Relaxed structures: P21/m PbTi3O7(001) on R-3m NaYS2(0001)

1 cell of PbTi3O7(001) on 2 of NaYS2(0001), with [010] along [11-20]; the film is strained by +4.1% and +4.0% in the plane and −3.2% along its normal. The learned potential PET-MAD placed the film on the substrate, for up to three pairs of terminations. DFT then relaxed up to 6 Å on each side of the interface, with the rest of the substrate held and the rest of the film rigid, and the same atoms of each slab alone.

The interface (6 Na, 28 O, 4 Pb, 12 S, 12 Ti and 6 Y atoms), relaxed in r2SCAN+rVV10:
68
Lattice="-1.9793 3.4283 0 -5.9381 -3.4283 0 0 0 53.76" pbc="T T F"
Na -3.988 -0.017 7.201
S -1.995 -1.152 8.55
S -5.93 -1.136 8.611
Y -3.981 -2.298 10.129
Y -1.961 1.151 10.063
S -3.938 0.014 11.604
S -0.023 -0.012 11.606
Na -5.938 -1.143 13.382
Na -1.979 -1.143 13.382
S -3.959 -2.286 15.144
S -1.979 1.143 15.144
Y -3.959 0 16.66
Y 0 0 16.66
S -5.938 -1.143 18.175
S -1.979 -1.143 18.175
Na -3.959 -2.286 19.937
Na -1.979 1.143 19.937
S -5.907 -3.411 21.699
S -3.996 -0.022 21.716
Y -5.965 -1.158 23.246
Y -1.944 -1.122 23.189
S -1.972 1.147 24.598
S -3.964 -2.289 24.857
Na -3.624 0.194 26.368
O -0.087 -0.049 27.017
Ti -4.541 -2.62 27.374
O -2.642 -1.524 27.551
O -5.359 -0.81 27.7
Ti -1.282 -0.738 28.288
O -2.071 1.093 28.615
O -6.717 0.692 29.297
Ti -5.537 -0.911 29.65
O -1.448 -0.833 30.237
O -4.176 -0.122 30.367
Ti -2.402 0.901 30.551
O -6.662 -1.572 31.079
O -2.654 0.763 32.334
Pb -5.168 1.573 32.561
Ti -6.885 -1.756 33.09
O -0.183 -0.091 33.344
O -5.359 -0.772 33.508
O -4.416 1.971 34.729
O -1.677 1.292 34.892
Ti -0.918 -0.457 35.141
Pb -4.625 -0.336 35.677
O -7.123 0.432 35.903
O -3.139 2.757 37.094
Ti -7.324 0.273 37.689
O -5.603 1.31 37.896
O -6.431 -1.43 38.042
Ti -2.235 -1.237 38.581
O -2.985 0.56 38.986
O -2.232 3.279 39.532
Ti -1.006 1.647 39.931
O -4.725 1.837 40.472
O -5.548 -0.903 40.615
Ti -3.846 0.147 40.823
O -2.069 1.102 41.406
O -3.993 0.012 42.616
Pb -4.449 -2.569 43.166
Ti -2.268 0.968 43.289
O -1.491 -0.843 43.537
O -6.706 -1.565 43.914
O -2.911 0.616 45.108
O -3.711 -2.136 45.291
Ti -2.16 -1.237 45.292
Pb -6.816 -1.635 46.272
O -1 -0.566 46.571

The strained slab of P21/m PbTi3O7(001) alone (28 O, 4 Pb and 12 Ti atoms), relaxed in r2SCAN+rVV10:
44
Lattice="-1.9793 3.4283 0 -5.9381 -3.4283 0 0 0 33.6" pbc="T T F"
O -7.909 -0.007 7.067
O -4.74 1.823 7.318
Ti -6.405 0.863 7.629
O -5.385 -0.836 7.876
Ti -3.343 2.637 8.088
O -2.19 1.009 8.516
O -6.615 0.739 9.455
Ti -5.51 -0.908 9.766
O -3.423 2.577 10.072
O -4.143 -0.115 10.461
Ti -2.444 0.932 10.472
O -6.688 -1.589 11.057
O -2.643 0.771 12.302
Pb -5.157 1.58 12.529
Ti -6.874 -1.749 13.057
O -0.172 -0.084 13.312
O -5.348 -0.765 13.475
O -4.405 1.978 14.697
O -1.666 1.3 14.859
Ti -0.907 -0.449 15.109
Pb -4.613 -0.329 15.644
O -7.112 0.44 15.87
O -3.128 2.764 17.061
Ti -7.313 0.281 17.657
O -5.592 1.317 17.864
O -6.42 -1.423 18.009
Ti -2.224 -1.23 18.548
O -2.974 0.567 18.953
O -2.221 3.286 19.499
Ti -0.995 1.654 19.898
O -4.713 1.844 20.439
O -5.537 -0.896 20.582
Ti -3.835 0.154 20.79
O -2.058 1.11 21.373
O -3.982 0.02 22.584
Pb -4.438 -2.562 23.134
Ti -2.257 0.976 23.256
O -1.48 -0.836 23.504
O -6.695 -1.558 23.881
O -2.9 0.624 25.076
O -3.7 -2.129 25.258
Ti -2.149 -1.229 25.26
Pb -6.805 -1.628 26.24
O -0.989 -0.559 26.538

The interface (6 Na, 28 O, 4 Pb, 12 S, 12 Ti and 6 Y atoms), relaxed in r2SCAN+rVV10:
68
Lattice="-1.9793 3.4283 0 -5.9381 -3.4283 0 0 0 53.76" pbc="T T F"
Na -3.988 -0.017 6.955
S -1.995 -1.152 8.304
S -5.93 -1.136 8.365
Y -1.961 1.151 9.816
Y -3.981 -2.298 9.883
S -3.938 0.014 11.358
S -0.023 -0.012 11.36
Na -5.938 -1.143 13.135
Na -1.979 -1.143 13.135
S -3.959 -2.286 14.898
S -1.979 1.143 14.898
Y -3.959 0 16.413
Y 0 0 16.413
S -5.938 -1.143 17.928
S -1.979 -1.143 17.928
Na -3.959 -2.286 19.691
Na -1.979 1.143 19.691
S -7.902 0.005 21.469
S -3.958 -0.003 21.459
Y -5.931 -1.143 23.001
Y -3.945 2.289 22.96
S -5.92 1.149 24.496
S -1.972 1.143 24.479
Na -3.846 0.062 26.156
Pb -7.758 0.085 26.92
O -5.72 -1.024 27.017
O -3.527 0.232 28.588
Ti -5.035 -0.632 28.705
O -6.389 0.875 28.748
O -2.591 3.07 30.139
O -5.834 -1.086 30.371
Ti -7.052 0.487 30.636
Pb -2.736 0.645 30.81
O -3.309 -1.904 31.28
O -5.205 -3.002 32.513
Ti -5.428 1.394 33.077
O -3.707 2.43 33.283
O -4.534 -0.31 33.429
Ti -0.338 -0.117 33.968
O -1.088 1.68 34.373
O -4.294 -2.458 34.919
Ti -5.047 -0.661 35.318
O -0.849 -0.471 35.859
O -3.651 0.217 36.002
Ti -1.95 1.267 36.21
O -6.119 -1.222 36.809
O -2.132 1.09 37.998
Pb -2.668 -1.529 38.224
Ti -6.363 -1.43 38.753
O -5.599 -3.193 39.007
O -4.838 -0.446 39.171
O -3.895 2.297 40.392
O -1.156 1.618 40.555
Ti -0.396 -0.13 40.804
Pb -4.103 -0.01 41.34
O -6.602 0.759 41.566
O -0.578 -0.295 42.804
O -3.119 -1.767 43.393
Ti -6.794 0.623 43.394
O -5.814 -1.032 43.793
Ti -1.754 -0.971 44.091
O -2.628 0.807 44.399
O -5.067 -2.889 45.36
Ti -5.905 -1.093 45.785
O -1.886 -1.05 45.98
Ti -2.848 0.678 46.227
O -4.499 -0.278 46.562
O -1.342 1.545 46.801

The strained slab of P21/m PbTi3O7(001) alone (28 O, 4 Pb and 12 Ti atoms), relaxed in r2SCAN+rVV10:
44
Lattice="-1.9793 3.4283 0 -5.9381 -3.4283 0 0 0 33.6" pbc="T T F"
O -6.275 -1.333 7.063
Pb -0.449 -0.256 7.366
Ti -5.112 -0.659 8.346
O -3.56 0.233 8.353
O -4.381 -2.524 8.514
O -0.566 -0.325 9.732
O -5.777 -1.046 10.096
Ti -4.998 -2.87 10.347
Pb -2.818 0.653 10.48
O -5.264 1.53 11.017
O -5.204 -2.994 12.231
Ti -5.42 1.397 12.816
O -3.7 2.434 13.023
O -4.527 -0.306 13.168
Ti -0.331 -0.113 13.707
O -1.081 1.684 14.112
O -4.287 -2.454 14.658
Ti -5.04 -0.658 15.057
O -0.841 -0.468 15.598
O -3.644 0.221 15.741
Ti -1.942 1.271 15.949
O -6.112 -1.219 16.548
O -2.125 1.093 17.737
Pb -2.66 -1.526 17.963
Ti -6.356 -1.426 18.492
O -5.592 -3.19 18.746
O -4.83 -0.442 18.91
O -3.887 2.301 20.131
O -1.148 1.622 20.294
Ti -0.389 -0.127 20.543
Pb -4.096 -0.006 21.079
O -6.595 0.762 21.305
O -0.57 -0.291 22.543
O -3.111 -1.764 23.132
Ti -6.786 0.627 23.133
O -5.806 -1.029 23.532
Ti -1.747 -0.967 23.83
O -2.621 0.81 24.138
O -5.06 -2.886 25.099
Ti -5.897 -1.09 25.525
O -1.879 -1.047 25.719
Ti -2.841 0.682 25.966
O -4.491 -0.275 26.301
O -1.335 1.549 26.541
